Relaxed surfaces of CePd3S4 (Pm-3n)

Miller indices refer to the conventional cell with roughly a = 6.7 Å. A slab's termination, or an adsorbate's site, needn't be the most stable one. Unless it was free, the lattice is the bulk crystal's, which may come from another functional.

A (211) slab (8 Ce, 24 Pd and 32 S atoms), relaxed in RPBE:
64
Lattice="9.6107 0 0 -0.0002 11.7731 0 0 0 26.6828" pbc="T T F"
S 7.24 3.015 7.909
S 2.371 8.902 7.909
Pd 5.886 4.732 8.784
Pd 3.725 10.618 8.783
S 4.866 0.932 9.065
S 0.055 0.985 9.12
S 4.745 6.818 9.065
S 9.555 6.872 9.12
Pd 7.245 1.007 9.196
Pd 2.366 6.893 9.196
Ce 9.331 3.871 9.451
Ce 0.279 9.757 9.451
Pd 3.802 2.911 9.862
Pd 5.808 8.798 9.862
S 2.366 4.783 10.353
S 7.245 10.669 10.353
S 7.153 4.983 10.735
S 2.457 10.869 10.735
Pd 1.145 1.001 11.288
Pd 8.466 6.888 11.288
Ce 4.943 0.075 11.789
Ce 4.668 5.961 11.789
S 4.772 2.97 12.042
S 4.839 8.857 12.042
S 9.567 2.932 12.059
Pd 7.169 2.996 12.08
S 0.044 8.819 12.059
Pd 2.442 8.883 12.08
Pd 1.185 4.903 12.543
Pd 8.425 10.79 12.543
S 2.419 1.019 13.345
S 7.225 0.954 13.337
S 2.386 6.84 13.338
S 7.192 6.906 13.345
Pd 3.62 2.956 14.14
Pd 5.991 8.843 14.14
S 0.033 4.89 14.641
S 4.849 4.928 14.624
Pd 7.247 4.864 14.603
Pd 2.363 10.75 14.603
S 4.761 10.814 14.624
S 9.577 10.776 14.641
Ce 0.138 1.898 14.893
Ce 9.473 7.785 14.893
Pd 5.95 0.972 15.395
Pd 3.661 6.858 15.395
S 7.263 2.877 15.948
S 2.348 8.763 15.948
S 2.439 3.077 16.33
S 7.171 8.964 16.33
Pd 1.003 4.948 16.821
Pd 8.608 10.835 16.821
Ce 5.085 3.989 17.232
Ce 4.526 9.876 17.232
Pd 2.44 0.967 17.487
Pd 7.171 6.853 17.486
S 0.061 1.042 17.618
S 4.861 0.988 17.563
S 4.75 6.875 17.563
S 9.55 6.928 17.618
Pd 8.531 3.128 17.899
Pd 1.08 9.014 17.899
S 7.177 4.844 18.774
S 2.434 10.731 18.774

A (211) slab with O added as an adsorbate (8 Ce, 1 O, 24 Pd and 32 S atoms), relaxed in RPBE with the first 46 atoms held:
65
Lattice="9.6107 0 0 -0.0002 11.7731 0 0 0 26.6828" pbc="T T F"
S 7.24 3.015 6.659
S 2.371 8.902 6.659
Pd 5.886 4.732 7.534
Pd 3.725 10.618 7.533
S 4.866 0.931 7.815
S 4.745 6.818 7.815
S 0.055 0.985 7.87
Pd 7.245 1.007 7.946
Pd 2.366 6.893 7.946
S 9.555 6.872 7.87
Ce 9.331 3.871 8.201
Ce 0.279 9.757 8.201
Pd 3.802 2.911 8.612
Pd 5.808 8.798 8.612
S 2.366 4.783 9.103
S 7.245 10.669 9.103
S 7.153 4.983 9.485
S 2.457 10.869 9.485
Pd 1.145 1.001 10.038
Pd 8.466 6.888 10.038
Ce 4.943 0.075 10.539
Ce 4.668 5.961 10.539
S 9.567 2.932 10.809
S 4.772 2.97 10.792
Pd 7.169 2.996 10.83
S 0.044 8.819 10.809
Pd 2.442 8.883 10.83
S 4.839 8.856 10.792
Pd 1.185 4.903 11.293
Pd 8.425 10.79 11.293
S 2.419 1.019 12.095
S 7.225 0.954 12.087
S 2.386 6.84 12.088
S 7.192 6.906 12.095
Pd 3.62 2.956 12.89
Pd 5.991 8.843 12.89
S 0.033 4.89 13.391
S 4.849 4.928 13.374
Pd 7.247 4.864 13.353
Pd 2.363 10.75 13.353
S 4.761 10.814 13.374
S 9.577 10.776 13.391
Ce 0.138 1.899 13.643
Ce 9.473 7.785 13.643
Pd 5.95 0.972 14.145
Pd 3.661 6.858 14.145
S 7.259 2.886 14.713
S 2.344 8.763 14.696
S 2.449 3.071 15.081
S 7.179 8.964 15.075
Pd 1.034 4.954 15.565
Pd 8.611 10.838 15.572
Ce 4.527 9.86 15.977
Ce 5.067 3.953 16.053
Pd 2.444 0.952 16.232
S 4.862 0.955 16.306
S 4.745 6.898 16.303
Pd 7.154 6.853 16.265
S 0.069 1.04 16.367
S 9.552 6.912 16.371
Pd 8.568 3.159 16.665
Pd 1.086 9.002 16.661
S 2.436 10.721 17.522
S 7.378 4.941 17.636
O 5.908 4.336 18.057

A (211) slab with CO added as an adsorbate (1 C, 8 Ce, 1 O, 24 Pd and 32 S atoms, net moment 0.1 μB), relaxed in RPBE with the first 46 atoms held:
66
Lattice="9.6107 0 0 -0.0002 11.7731 0 0 0 26.6828" pbc="T T F"
S 7.24 3.015 6.659
S 2.371 8.902 6.659
Pd 5.886 4.732 7.534
Pd 3.725 10.618 7.533
S 4.866 0.931 7.815
S 4.745 6.818 7.815
S 0.055 0.985 7.87
Pd 7.245 1.007 7.946
Pd 2.366 6.893 7.946
S 9.555 6.872 7.87
Ce 9.331 3.871 8.201
Ce 0.279 9.757 8.201
Pd 3.802 2.911 8.612
Pd 5.808 8.798 8.612
S 2.366 4.783 9.103
S 7.245 10.669 9.103
S 7.153 4.983 9.485
S 2.457 10.869 9.485
Pd 1.145 1.001 10.038
Pd 8.466 6.888 10.038
Ce 4.943 0.075 10.539
Ce 4.668 5.961 10.539
S 9.567 2.932 10.809
S 4.772 2.97 10.792
Pd 7.169 2.996 10.83
S 0.044 8.819 10.809
Pd 2.442 8.883 10.83
S 4.839 8.856 10.792
Pd 1.185 4.903 11.293
Pd 8.425 10.79 11.293
S 2.419 1.019 12.095
S 7.225 0.954 12.087
S 2.386 6.84 12.088
S 7.192 6.906 12.095
Pd 3.62 2.956 12.89
Pd 5.991 8.843 12.89
S 0.033 4.89 13.391
S 4.849 4.928 13.374
Pd 7.247 4.864 13.353
Pd 2.363 10.75 13.353
S 4.761 10.814 13.374
S 9.577 10.776 13.391
Ce 0.138 1.899 13.643
Ce 9.473 7.785 13.643
Pd 5.95 0.972 14.145
Pd 3.661 6.858 14.145
S 7.268 2.875 14.704
S 2.384 8.755 14.737
S 2.447 3.076 15.075
S 7.156 8.93 15.064
Pd 1.008 4.946 15.572
Pd 8.65 10.746 15.747
Ce 5.086 3.968 15.984
Ce 4.555 9.88 15.996
Pd 7.158 6.833 16.221
Pd 2.476 0.987 16.271
S 4.891 0.994 16.324
S 0.097 1.102 16.331
S 4.742 6.857 16.303
S 9.54 6.916 16.351
Pd 8.531 3.155 16.665
Pd 1.014 9.081 16.744
S 7.157 4.849 17.535
C 8.989 9.943 17.614
S 2.532 10.767 17.574
O 8.433 9.979 18.644

A (211) slab with CO added as an adsorbate (1 C, 8 Ce, 1 O, 24 Pd and 32 S atoms), relaxed in RPBE with the first 46 atoms held:
66
Lattice="9.6107 0 0 -0.0002 11.7731 0 0 0 26.6828" pbc="T T F"
S 7.24 3.015 6.659
S 2.371 8.902 6.659
Pd 5.886 4.732 7.534
Pd 3.725 10.618 7.533
S 4.866 0.931 7.815
S 4.745 6.818 7.815
S 0.055 0.985 7.87
Pd 7.245 1.007 7.946
Pd 2.366 6.893 7.946
S 9.555 6.872 7.87
Ce 9.331 3.871 8.201
Ce 0.279 9.757 8.201
Pd 3.802 2.911 8.612
Pd 5.808 8.798 8.612
S 2.366 4.783 9.103
S 7.245 10.669 9.103
S 7.153 4.983 9.485
S 2.457 10.869 9.485
Pd 1.145 1.001 10.038
Pd 8.466 6.888 10.038
Ce 4.943 0.075 10.539
Ce 4.668 5.961 10.539
S 9.567 2.932 10.809
S 4.772 2.97 10.792
Pd 7.169 2.996 10.83
S 0.044 8.819 10.809
Pd 2.442 8.883 10.83
S 4.839 8.856 10.792
Pd 1.185 4.903 11.293
Pd 8.425 10.79 11.293
S 2.419 1.019 12.095
S 7.225 0.954 12.087
S 2.386 6.84 12.088
S 7.192 6.906 12.095
Pd 3.62 2.956 12.89
Pd 5.991 8.843 12.89
S 0.033 4.89 13.391
S 4.849 4.928 13.374
Pd 7.247 4.864 13.353
Pd 2.363 10.75 13.353
S 4.761 10.814 13.374
S 9.577 10.776 13.391
Ce 0.138 1.899 13.643
Ce 9.473 7.785 13.643
Pd 5.95 0.972 14.145
Pd 3.661 6.858 14.145
S 7.265 2.876 14.696
S 2.331 8.785 14.786
S 2.464 3.036 15.07
S 7.194 8.959 15.071
Pd 8.548 10.887 15.532
Pd 1.041 4.896 15.558
Ce 5.094 3.973 15.979
Ce 4.608 9.877 15.962
Pd 2.475 0.948 16.242
Pd 7.186 6.846 16.243
S 4.891 0.988 16.327
S 4.772 6.864 16.298
S 9.578 6.863 16.322
S 0.075 1.049 16.359
Pd 8.536 3.127 16.653
Pd 1.115 8.992 16.864
S 7.175 4.838 17.533
S 2.609 10.769 17.598
C 0.113 9.189 18.491
O 9.146 9.337 19.472
